Relaxed structures from a DFT study of gaseous WS3; name: tungsten trisulfide

They can include metastable forms and fragments. An ion may have rearranged or come apart. Learned potentials proposed many of the starting structures.

The neutral form of WS3 (3 S and 1 W atoms, singlet), relaxed in ωB97X-D3(BJ):
4
pbc="F F F"
W -0.166 0.427 0.278
S 0.463 1.027 -1.646
S 1.448 -0.493 1.282
S -1.746 -0.961 0.086

The cation of WS3 (3 S and 1 W atoms, charge +1, doublet), relaxed in ωB97X-D3(BJ):
4
pbc="F F F"
W 0.201 -0.53 -0.352
S 0.298 1.311 -1.369
S 1.294 -0.172 1.408
S -1.793 -0.609 0.312

The anion of WS3 (3 S and 1 W atoms, charge -1, doublet), relaxed in ωB97X-D3(BJ):
4
pbc="F F F"
W -0.001 0.003 0.002
S 0.462 1.329 -1.634
S 1.515 -0.485 1.457
S -1.976 -0.847 0.175
